Relaxed structures from a DFT study of these cases:
- an O vacancy with added N near the interface of amorphous HfO2 on amorphous In3GaZn2O8
- an O vacancy near the interface of amorphous HfO2 on amorphous In3GaZn2O8

They can include metastable forms and reference structures, such as a clean host or a free molecule. Learned potentials proposed many of the starting structures, and made any amorphous part.

A periodic cell (Ga10Hf40In30NO159Zn20, charge +3, net moment 2 μB), relaxed in HSE06:
260
Lattice="11 0 0 0 11 0 0 0 26.6804" pbc="T T T"
In 1.741 9.24 0.248
O 4.37 5.772 0.327
O 5.046 0.034 0.538
Ga 0.864 4.068 0.734
O 3.494 8.284 0.741
In 9.683 1.814 0.929
O 10.552 5.397 0.931
Zn 5.064 1.891 1.069
O 0.447 7.788 1.145
O 7.042 5.325 1.445
Zn 6.948 7.429 1.404
O 7.453 9.653 1.458
O 8.898 7.356 1.627
In 9.643 9.403 1.784
In 1.932 0.95 1.896
O 0.612 2.598 1.904
O 0.733 10.218 1.915
O 1.974 5.037 1.994
In 4.872 9.522 1.954
In 3.696 6.526 2.094
Zn 7.234 0.441 2.188
In 8.915 5.271 2.335
O 3.568 2.179 2.415
Zn 5.909 4.125 2.381
Ga 0.781 6.448 2.396
O 9.256 0.413 2.462
O 6.417 2.282 2.539
O 9.181 3.229 2.825
O 5.412 7.628 2.769
O 3.14 10.429 2.959
Zn 3.037 3.82 3.293
O 2.173 7.311 3.337
O 4.631 5.051 3.482
O 5.813 10.708 3.538
O 10.561 5.92 3.662
In 1.575 9.227 3.676
Zn 4.29 0.894 3.785
O 10.312 9.126 3.925
Zn 7.743 2.44 3.973
In 0.01 3.497 3.973
O 0.622 1.421 4.302
O 7.976 5.643 4.281
In 9.976 0.171 4.475
In 5.916 6.541 4.572
In 9.292 7.399 4.637
O 1.91 3.967 4.865
O 7.329 8.106 4.894
O 8.058 0.701 4.955
In 6.669 9.96 5.286
O 3.538 1.407 5.446
O 7.187 3.097 5.749
O 9.911 3.881 5.704
O 1.824 9.175 5.763
Ga 8.148 4.681 5.922
O 4.113 6.94 6.048
In 1.573 1.341 6.135
In 2.749 5.279 6.217
O 6.385 5.493 6.343
O 10.718 0.109 6.539
O 4.78 9.764 6.456
O 9.865 7.842 6.594
Ga 3.357 8.549 6.565
Ga 4.253 0.504 6.877
Zn 0.217 9.2 6.913
In 7.711 1.39 6.974
Zn 5.639 3.59 6.961
O 7.51 10.321 7.169
O 5.634 1.548 7.382
O 1.177 5.702 7.488
In 10.735 4.188 7.59
O 4 4.393 7.568
O 8.762 5.296 7.655
Zn 5.606 6.523 7.722
O 2.653 0.396 7.777
O 0.916 2.415 7.874
Ga 8.813 7.15 7.89
O 9.087 2.381 8.131
O 2.923 8.213 8.362
In 10.507 0.847 8.5
O 7.144 7.73 8.451
O 0.369 9.784 8.885
In 6.538 9.75 8.892
O 6.351 3.583 9.026
Zn 1.79 6.693 9.002
Zn 2.179 2.054 9.329
Zn 5.672 1.589 9.423
In 2.675 10.005 9.397
In 8.274 3.851 9.535
O 7.309 0.59 9.637
O 5.393 6.237 9.65
O 9.599 7.342 9.556
O 4.73 10.611 9.61
In 4.43 4.377 9.66
O 10.37 4.364 9.702
O 4.001 2.398 9.876
Ga 10.678 8.778 10.249
O 2.894 5.739 10.313
O 10.308 1.051 10.516
O 2.194 0.522 10.681
Ga 10.25 5.961 10.71
In 7.093 7.015 10.652
O 0.776 7.294 10.699
O 5.937 8.731 10.783
N 8.712 9.459 10.753
O 1.696 3.023 11.128
In 4.147 7.26 11.058
O 8.368 5.535 11.165
In 8.359 0.817 11.345
O 3.204 9.048 11.435
O 8.534 2.909 11.484
In 10.674 2.983 11.542
Ga 4.936 10.143 11.531
O 8.445 8.637 11.637
Zn 0.736 0.328 11.895
In 3.55 1.902 11.903
O 0.009 9.522 12.015
O 4.13 4.017 12.067
In 2.138 4.821 12.083
O 5.415 0.868 12.183
O 10.957 5.088 12.202
O 5.627 6.646 12.471
In 1.508 8.195 12.693
Zn 8.145 4.298 12.848
O 10.83 1.53 13.138
O 8.146 0.004 13.187
Ga 5.075 5.044 13.24
O 2.757 6.553 13.171
O 5.153 9.746 13.449
O 2.584 0.942 13.514
O 10.804 7.357 13.697
O 6.509 4.056 13.756
In 9.575 9.087 13.782
O 1.36 3.917 13.936
Zn 6.037 8.015 13.909
Hf 6.268 0.356 14.242
O 7.925 7.968 14.23
O 9.328 4.387 14.382
Hf 0.017 5.511 14.373
Zn 3.39 10.29 14.398
Hf 1.255 2.105 14.619
O 2.263 8.699 14.627
Zn 9.602 0.778 14.75
O 4.368 5.218 14.949
O 5.216 1.909 15.061
O 10.804 10.155 15.132
Hf 3.175 6.932 15.308
O 7.857 0.288 15.579
Zn 8.287 6.739 15.623
O 4.955 7.875 15.563
O 10.534 2.232 15.696
Hf 5.861 3.859 15.745
O 1.509 5.86 15.811
O 5.387 10.582 15.954
O 2.483 2.494 16.178
O 10.007 5.904 16.188
O 2.69 10.906 16.164
O 6.977 5.421 16.343
O 7.539 2.769 16.355
Hf 9.307 3.793 16.444
Hf 1.2 9.581 16.631
Hf 4.214 1.197 16.777
O 7.596 7.888 17.112
O 2.37 7.872 17.182
Hf 5.758 8.886 17.156
O 4.7 3.344 17.302
Hf 7.79 0.965 17.432
O 10.686 8.202 17.426
O 0.144 4.095 17.563
Hf 0.618 6.371 17.641
O 9.427 10.681 17.748
Hf 2.014 3.321 17.912
O 5.886 1.21 18.224
O 9.302 2.117 18.216
O 8.651 4.65 18.174
Hf 7.079 5.987 18.331
O 5.222 7.354 18.348
Hf 8.971 8.795 18.4
O 7.139 10.007 18.449
O 1.194 10.602 18.416
O 4.419 9.873 18.457
O 3.34 1.856 18.622
O 2.177 5.182 18.689
O 0.909 2.113 19.116
Hf 10.494 0.549 19.24
O 5.973 4.766 19.295
Hf 5.234 2.95 19.403
Hf 3.599 8.137 19.399
Hf 10.064 3.683 19.451
O 10.685 5.852 19.499
O 8.307 7.152 19.516
O 1.509 7.706 19.736
O 9.983 9.448 20.042
Hf 5.85 10.65 19.997
Hf 2.484 0.655 20.059
O 6.847 2.377 20.419
Hf 1.541 5.778 20.642
O 3.628 6.53 20.644
O 4.502 1.014 20.675
O 9.833 1.948 20.701
O 8.712 4.492 20.726
O 2.7 9.707 20.731
O 5.033 8.986 20.854
O 0.635 0.171 20.99
O 0.511 3.979 21.019
O 4.341 3.654 21.134
Hf 9.301 6.337 21.153
Hf 0.7 9.056 21.191
O 7.293 10.579 21.328
O 2.312 1.9 21.687
Hf 7.467 3.433 21.939
O 0.124 6.967 21.871
Hf 0.334 2.133 22.066
O 8.045 7.612 22.096
Hf 4.42 5.467 22.212
O 6.441 5.18 22.38
O 2.278 5.619 22.535
Hf 4.158 2.124 22.635
Hf 3.901 9.118 22.592
Hf 8.219 9.524 22.647
O 1.97 8.547 22.821
O 10.234 9.39 22.805
O 4.233 0.012 23.102
O 8.9 5.395 23.082
O 6.204 2.318 23.221
O 8.877 2.626 23.255
O 4.809 7.362 23.255
O 4.061 4.027 23.621
O 0.611 0.669 23.71
O 0.433 3.236 23.798
Hf 7.293 6.579 23.793
Hf 1.374 6.846 23.822
O 7.307 8.643 24.258
O 8.628 10.914 24.251
O 3.225 1.805 24.544
Hf 9.733 4.206 24.528
Hf 7.543 1.709 24.668
Hf 10.53 10.241 24.68
O 3.753 9.19 24.846
O 10.959 5.899 24.916
O 6.153 0.194 24.951
O 5.779 5.804 24.992
O 2.838 6.296 25.049
Hf 1.19 1.901 25.239
O 0.607 8.492 25.249
Hf 4.148 0.106 25.25
O 8.062 3.506 25.482
O 8.437 6.263 25.505
Hf 3.879 4.341 25.586
Hf 4.516 7.389 25.58
Hf 7.33 9.883 26.053
O 10.875 0.571 26.186
O 10.62 3.131 26.195
O 9.332 9.144 26.227
O 2.196 3.506 26.267
Zn 6.806 4.717 26.3
O 5.307 3.21 26.405
Hf 10.07 7.103 26.359
O 2.401 0.287 26.502
O 6.06 8.313 26.55
O 7.963 0.968 26.649

A periodic cell (Ga10Hf40In30NO159Zn20, charge +2, net moment 1 μB), relaxed in HSE06:
260
Lattice="11 0 0 0 11 0 0 0 26.6804" pbc="T T T"
O 4.336 5.771 0.331
In 1.715 9.245 0.253
O 5.028 0.034 0.533
Ga 0.839 4.073 0.734
O 3.471 8.287 0.731
In 9.659 1.817 0.93
O 10.527 5.404 0.93
Zn 5.058 1.894 1.071
O 0.397 7.806 1.131
O 7.021 5.317 1.441
Zn 6.916 7.423 1.406
O 7.438 9.66 1.452
O 8.865 7.356 1.609
In 9.623 9.403 1.786
In 1.914 0.957 1.907
O 0.586 2.597 1.894
O 0.717 10.226 1.916
O 1.937 5.036 2.005
In 4.853 9.525 1.957
In 3.668 6.525 2.103
Zn 7.224 0.435 2.218
O 3.554 2.185 2.41
Zn 5.901 4.131 2.408
In 8.886 5.284 2.351
Ga 0.739 6.459 2.38
O 9.24 0.418 2.464
O 6.406 2.285 2.543
O 9.164 3.239 2.827
O 5.389 7.631 2.756
O 3.13 10.437 2.952
Zn 3.019 3.821 3.306
O 2.127 7.339 3.282
O 4.607 5.048 3.474
O 5.812 10.708 3.537
O 10.525 5.943 3.659
In 1.558 9.244 3.684
Zn 4.29 0.897 3.779
O 10.279 9.133 3.914
Zn 7.732 2.451 3.985
In 10.996 3.494 3.974
O 0.625 1.412 4.28
O 7.93 5.658 4.292
In 9.969 0.175 4.487
In 5.831 6.585 4.615
In 9.26 7.413 4.653
O 1.889 3.94 4.879
O 7.298 8.117 4.898
O 8.056 0.722 4.966
In 6.667 9.978 5.311
O 3.559 1.419 5.441
O 9.897 3.895 5.698
O 7.173 3.119 5.752
O 3.949 6.941 5.766
O 1.828 9.22 5.754
Ga 8.132 4.701 5.924
In 1.594 1.373 6.115
In 2.739 5.279 6.229
O 6.334 5.512 6.364
O 4.762 9.755 6.381
O 10.735 0.131 6.532
Ga 3.366 8.514 6.509
O 9.904 7.875 6.577
Ga 4.263 0.479 6.866
Zn 5.595 3.567 6.936
Zn 0.255 9.225 6.929
In 7.718 1.416 7.003
O 7.515 10.347 7.182
O 5.634 1.541 7.365
O 1.172 5.709 7.509
In 10.729 4.187 7.591
O 3.964 4.348 7.577
O 8.755 5.338 7.636
O 2.667 0.411 7.769
O 0.951 2.434 7.856
Ga 8.928 7.18 7.926
Zn 6.063 6.391 7.961
O 9.125 2.406 8.124
O 2.96 8.202 8.318
In 10.553 0.863 8.49
O 7.29 7.79 8.516
O 0.407 9.781 8.889
O 6.394 3.601 8.95
Zn 1.811 6.708 9.018
In 6.679 9.762 8.986
Zn 2.244 2.067 9.297
Zn 5.679 1.567 9.41
In 2.711 9.997 9.372
O 7.358 0.654 9.639
In 8.29 3.844 9.582
O 9.731 7.322 9.555
O 4.781 10.61 9.575
In 4.497 4.4 9.652
O 10.396 4.358 9.697
O 5.621 6.183 9.806
O 4.053 2.43 9.882
O 2.995 5.782 10.303
Ga 10.691 8.81 10.29
O 10.398 1.065 10.498
O 2.276 0.539 10.655
Ga 10.305 5.95 10.722
O 0.839 7.29 10.731
O 8.807 9.545 10.674
O 5.951 8.769 10.822
In 7.259 7.123 10.956
In 4.265 7.299 11.001
O 1.744 3.047 11.105
O 8.438 5.474 11.192
In 8.469 0.747 11.33
O 3.244 9.043 11.414
O 8.579 2.864 11.485
In 10.72 2.978 11.532
Ga 4.92 10.17 11.526
N 8.601 8.655 11.677
Zn 0.842 0.345 11.903
In 3.562 1.932 11.904
O 0.154 9.551 11.995
O 4.159 4.034 12.087
In 2.181 4.842 12.069
O 5.388 0.878 12.192
O 0.015 5.068 12.205
O 5.63 6.685 12.538
In 1.558 8.178 12.687
Zn 8.176 4.23 12.853
O 10.855 1.521 13.121
O 8.11 0.126 13.218
O 2.747 6.526 13.237
Ga 5.097 5.064 13.259
O 2.582 0.93 13.5
O 5.15 9.758 13.462
O 10.85 7.321 13.697
In 9.562 9.01 13.652
O 6.529 4.065 13.769
O 1.379 3.881 13.941
Zn 6.025 8.042 13.971
Hf 6.245 0.373 14.232
O 7.902 7.915 14.245
O 9.36 4.355 14.387
Hf 0.049 5.482 14.372
Zn 3.395 10.287 14.421
Hf 1.243 2.07 14.623
Zn 9.56 0.709 14.733
O 2.263 8.698 14.655
O 4.379 5.213 14.97
O 5.192 1.921 15.067
O 10.745 10.086 15.099
Hf 3.164 6.913 15.326
O 7.795 0.233 15.616
Zn 8.295 6.726 15.641
O 4.929 7.875 15.597
O 10.508 2.172 15.693
Hf 5.855 3.856 15.747
O 1.516 5.823 15.845
O 5.307 10.583 15.953
O 2.613 10.945 16.149
O 2.473 2.516 16.184
O 10.011 5.886 16.189
O 7.536 2.755 16.347
Hf 9.311 3.764 16.435
O 6.963 5.417 16.355
Hf 1.155 9.572 16.592
Hf 4.179 1.206 16.771
O 7.569 7.883 17.125
O 2.333 7.869 17.197
Hf 5.734 8.899 17.166
O 4.697 3.346 17.312
Hf 7.767 0.959 17.435
O 10.657 8.194 17.43
O 0.125 4.074 17.57
Hf 0.596 6.37 17.642
O 9.405 10.673 17.75
Hf 1.995 3.325 17.917
O 5.863 1.208 18.226
O 9.292 2.108 18.217
O 8.633 4.636 18.168
Hf 7.065 5.979 18.33
O 5.192 7.366 18.356
Hf 8.947 8.791 18.398
O 1.164 10.592 18.409
O 4.385 9.882 18.467
O 7.116 10.007 18.464
O 3.321 1.86 18.624
O 2.155 5.181 18.702
O 0.896 2.106 19.125
Hf 10.477 0.541 19.232
O 5.953 4.77 19.306
Hf 5.213 2.951 19.4
Hf 3.563 8.142 19.39
Hf 10.038 3.676 19.451
O 10.662 5.844 19.502
O 8.29 7.145 19.518
O 1.476 7.704 19.745
Hf 2.459 0.652 20.05
O 9.952 9.444 20.049
Hf 5.825 10.655 20.001
O 6.825 2.376 20.42
Hf 1.513 5.776 20.645
O 3.599 6.539 20.648
O 4.477 1.019 20.677
O 9.81 1.943 20.701
O 8.686 4.49 20.724
O 2.675 9.706 20.731
O 5.01 8.991 20.856
O 0.612 0.167 20.99
O 0.484 3.977 21.024
O 4.313 3.657 21.131
Hf 9.277 6.334 21.153
Hf 0.673 9.055 21.19
O 7.264 10.587 21.339
O 2.288 1.896 21.684
Hf 7.44 3.436 21.939
O 0.096 6.964 21.877
Hf 0.311 2.13 22.062
O 8.02 7.611 22.095
Hf 4.391 5.469 22.208
O 6.41 5.181 22.38
O 2.252 5.619 22.538
Hf 4.13 2.125 22.631
Hf 3.879 9.117 22.589
Hf 8.196 9.524 22.645
O 1.947 8.546 22.819
O 10.211 9.389 22.807
O 4.205 0.013 23.1
O 8.865 5.392 23.08
O 6.176 2.321 23.218
O 8.85 2.626 23.252
O 4.793 7.361 23.254
O 4.033 4.029 23.619
O 0.588 0.67 23.711
O 0.406 3.235 23.796
Hf 7.256 6.583 23.791
Hf 1.346 6.85 23.822
O 8.604 10.918 24.245
O 7.279 8.648 24.254
O 3.198 1.806 24.541
Hf 9.707 4.205 24.523
Hf 7.517 1.71 24.665
Hf 10.505 10.242 24.68
O 3.733 9.192 24.841
O 6.128 0.198 24.947
O 10.927 5.903 24.912
O 5.747 5.802 24.997
O 2.811 6.301 25.047
Hf 4.123 0.108 25.25
Hf 1.165 1.903 25.24
O 0.585 8.498 25.244
O 8.035 3.51 25.475
O 8.401 6.267 25.498
Hf 3.858 4.342 25.585
Hf 4.487 7.393 25.588
Hf 7.304 9.889 26.055
O 10.851 0.573 26.185
O 10.593 3.136 26.192
O 9.304 9.148 26.217
O 2.169 3.514 26.262
Zn 6.78 4.713 26.3
O 5.284 3.201 26.389
Hf 10.031 7.108 26.353
O 2.378 0.292 26.5
O 6.039 8.313 26.546
O 7.943 0.974 26.639

A periodic cell (Ga10Hf40In30NO159Zn20, charge +2, net moment 1 μB), relaxed in HSE06:
260
Lattice="11 0 0 0 11 0 0 0 26.6804" pbc="T T T"
In 1.718 9.253 0.238
O 4.339 5.783 0.311
O 5.027 0.043 0.52
Ga 0.848 4.078 0.728
O 3.475 8.299 0.716
In 9.669 1.819 0.927
O 10.529 5.407 0.913
Zn 5.06 1.903 1.062
O 0.405 7.808 1.119
O 7.029 5.327 1.432
Zn 6.92 7.431 1.401
O 7.435 9.667 1.448
O 8.87 7.364 1.615
In 9.629 9.413 1.77
In 1.931 0.958 1.885
O 0.607 2.6 1.899
In 4.855 9.535 1.944
O 0.725 10.232 1.901
O 1.948 5.051 1.982
In 3.671 6.537 2.084
Zn 7.224 0.442 2.204
In 8.897 5.273 2.334
O 3.566 2.185 2.416
Zn 5.909 4.137 2.395
Ga 0.745 6.464 2.373
O 9.246 0.421 2.46
O 6.423 2.294 2.519
O 5.388 7.641 2.748
O 9.182 3.232 2.819
O 3.129 10.44 2.947
Zn 3.024 3.834 3.285
O 2.132 7.348 3.274
O 4.616 5.056 3.456
O 5.8 10.719 3.535
O 10.529 5.934 3.643
In 1.557 9.25 3.681
Zn 4.266 0.895 3.802
O 10.284 9.13 3.893
Zn 7.742 2.444 3.962
In 0.015 3.47 3.98
O 0.622 1.385 4.314
O 7.935 5.639 4.277
In 9.967 0.153 4.492
In 5.823 6.575 4.605
In 9.252 7.406 4.606
O 1.898 3.974 4.847
O 8.05 0.705 4.942
O 7.29 8.106 4.885
In 6.652 9.965 5.292
O 3.54 1.376 5.479
O 7.167 3.097 5.736
O 9.899 3.846 5.699
O 3.944 6.938 5.773
O 1.82 9.251 5.763
Ga 8.138 4.673 5.902
In 1.564 1.241 6.16
In 2.753 5.258 6.237
O 6.342 5.492 6.346
O 4.777 9.726 6.432
O 9.914 7.838 6.521
Ga 3.349 8.507 6.519
O 10.685 0.086 6.576
Ga 4.272 0.46 6.908
In 7.743 1.4 6.959
Zn 5.609 3.534 6.955
Zn 0.234 9.192 6.964
O 7.515 10.335 7.165
O 5.665 1.506 7.393
O 1.19 5.644 7.531
In 10.747 4.127 7.593
O 3.987 4.328 7.582
O 8.748 5.268 7.628
O 2.669 0.359 7.795
O 0.919 2.351 7.884
Zn 6.097 6.365 7.943
Ga 8.979 7.11 7.879
O 9.103 2.343 8.16
O 2.913 8.18 8.319
O 7.362 7.759 8.511
In 10.505 0.799 8.582
In 6.598 9.726 8.902
O 6.413 3.543 8.99
Zn 1.784 6.68 9.043
O 0.359 9.748 8.955
Zn 2.255 2.037 9.287
Zn 5.748 1.538 9.446
O 9.957 7.175 9.386
In 2.686 9.957 9.405
In 8.314 3.849 9.577
O 4.759 10.587 9.558
O 10.426 4.286 9.705
In 4.505 4.376 9.664
O 7.37 0.489 9.778
O 5.651 6.155 9.773
O 4.075 2.392 9.857
O 3.007 5.774 10.324
Ga 10.652 8.734 10.36
O 10.303 0.976 10.607
O 2.235 0.518 10.652
Ga 10.37 5.898 10.712
O 0.865 7.28 10.809
O 5.967 8.737 10.758
In 7.33 7.166 10.855
In 4.311 7.273 10.988
O 1.78 3.045 11.091
N 8.804 8.791 11.053
O 8.502 5.534 11.178
O 3.287 9.023 11.417
In 8.349 0.834 11.523
O 8.612 2.92 11.491
In 10.762 2.939 11.542
Ga 4.978 10.152 11.511
Zn 0.829 0.3 11.922
In 3.572 1.923 11.872
O 8.488 9.661 11.992
O 5.408 0.88 12.148
O 4.2 4.038 12.076
In 2.22 4.818 12.119
O 0.184 9.506 12.128
O 0.057 5.028 12.225
O 5.709 6.69 12.496
In 1.657 8.156 12.7
Zn 8.236 4.287 12.859
O 10.975 1.542 13.164
Ga 5.136 5.096 13.238
O 2.854 6.53 13.278
O 5.282 9.738 13.394
O 2.66 0.937 13.481
O 8.022 0.746 13.576
O 6.566 4.077 13.714
O 10.981 7.266 13.747
In 9.749 8.945 13.779
Zn 6.158 8.054 13.91
O 1.458 3.847 13.982
O 8.066 7.804 14.059
Hf 6.142 0.397 14.277
O 9.402 4.348 14.408
Hf 0.132 5.412 14.417
Zn 3.356 10.342 14.459
Zn 9.664 0.894 14.599
Hf 1.358 1.991 14.745
O 2.294 8.743 14.708
O 4.473 5.239 14.985
O 5.131 1.972 15.055
O 10.697 10.178 15.139
Hf 3.251 6.953 15.357
O 5.043 7.909 15.539
Zn 8.358 6.731 15.596
O 10.573 2.198 15.738
Hf 5.924 3.844 15.678
O 4.783 10.609 15.845
O 1.59 5.87 15.894
O 7.236 10.673 15.892
O 2.241 0.303 16.045
O 7.604 2.559 16.177
O 2.561 2.773 16.224
O 10.057 5.889 16.208
O 7.124 5.328 16.302
Hf 9.277 3.767 16.454
Hf 1.141 9.642 16.616
Hf 4.091 1.35 16.765
O 7.604 7.904 17.04
Hf 5.781 9.096 17.044
O 2.416 7.971 17.227
O 4.88 3.34 17.306
Hf 7.744 0.888 17.406
O 10.682 8.236 17.383
O 0.085 4.091 17.599
Hf 0.601 6.414 17.65
O 9.42 10.675 17.706
Hf 1.929 3.386 17.976
O 5.881 1.183 18.211
O 9.262 2.095 18.23
O 8.582 4.603 18.183
O 5.255 7.473 18.25
Hf 7.023 6.045 18.27
Hf 8.937 8.793 18.364
O 4.397 9.937 18.437
O 1.18 10.586 18.44
O 7.147 9.977 18.546
O 3.324 1.958 18.638
O 2.153 5.23 18.704
O 0.879 2.082 19.124
Hf 10.456 0.548 19.237
O 5.925 4.856 19.292
Hf 3.583 8.17 19.298
Hf 5.253 2.995 19.39
Hf 9.987 3.676 19.457
O 10.64 5.874 19.488
O 8.271 7.146 19.474
O 1.459 7.723 19.706
Hf 2.463 0.673 20.036
O 9.947 9.457 20.022
Hf 5.825 10.66 20.011
O 6.848 2.44 20.418
Hf 1.5 5.817 20.638
O 3.598 6.582 20.607
O 4.484 1.049 20.661
O 9.803 1.946 20.712
O 8.688 4.514 20.744
O 2.685 9.72 20.697
O 5.019 9.001 20.832
O 0.618 0.181 20.986
O 0.495 3.99 20.985
O 4.321 3.683 21.11
Hf 9.264 6.364 21.13
Hf 0.68 9.075 21.16
O 7.248 10.64 21.375
O 2.292 1.916 21.67
O 0.086 6.986 21.862
Hf 7.44 3.472 21.965
Hf 0.32 2.15 22.051
O 8.009 7.636 22.074
Hf 4.388 5.5 22.166
O 6.405 5.211 22.374
O 2.257 5.654 22.517
Hf 4.137 2.147 22.611
Hf 3.878 9.129 22.553
Hf 8.194 9.548 22.641
O 1.943 8.566 22.792
O 10.21 9.413 22.789
O 4.206 0.025 23.078
O 8.859 5.41 23.078
O 6.176 2.344 23.223
O 4.79 7.38 23.236
O 8.85 2.646 23.263
O 4.032 4.058 23.591
O 0.592 0.689 23.698
O 0.407 3.255 23.784
Hf 7.256 6.602 23.782
Hf 1.348 6.877 23.812
O 7.287 8.661 24.25
O 8.608 10.933 24.246
O 3.204 1.825 24.522
Hf 9.707 4.223 24.523
Hf 7.519 1.723 24.668
Hf 10.51 10.258 24.664
O 3.73 9.206 24.824
O 6.132 0.207 24.937
O 10.93 5.922 24.898
O 5.751 5.82 24.984
O 2.809 6.319 25.033
Hf 4.126 0.12 25.227
Hf 1.17 1.917 25.228
O 0.589 8.514 25.229
O 8.041 3.522 25.483
O 8.404 6.277 25.494
Hf 3.862 4.355 25.561
Hf 4.488 7.408 25.57
Hf 7.306 9.898 26.048
O 10.857 0.584 26.174
O 10.602 3.141 26.189
O 2.175 3.525 26.249
O 9.308 9.157 26.212
Zn 6.777 4.729 26.291
Hf 10.035 7.116 26.346
O 5.283 3.21 26.374
O 2.383 0.306 26.482
O 6.042 8.321 26.537
O 7.946 0.98 26.638
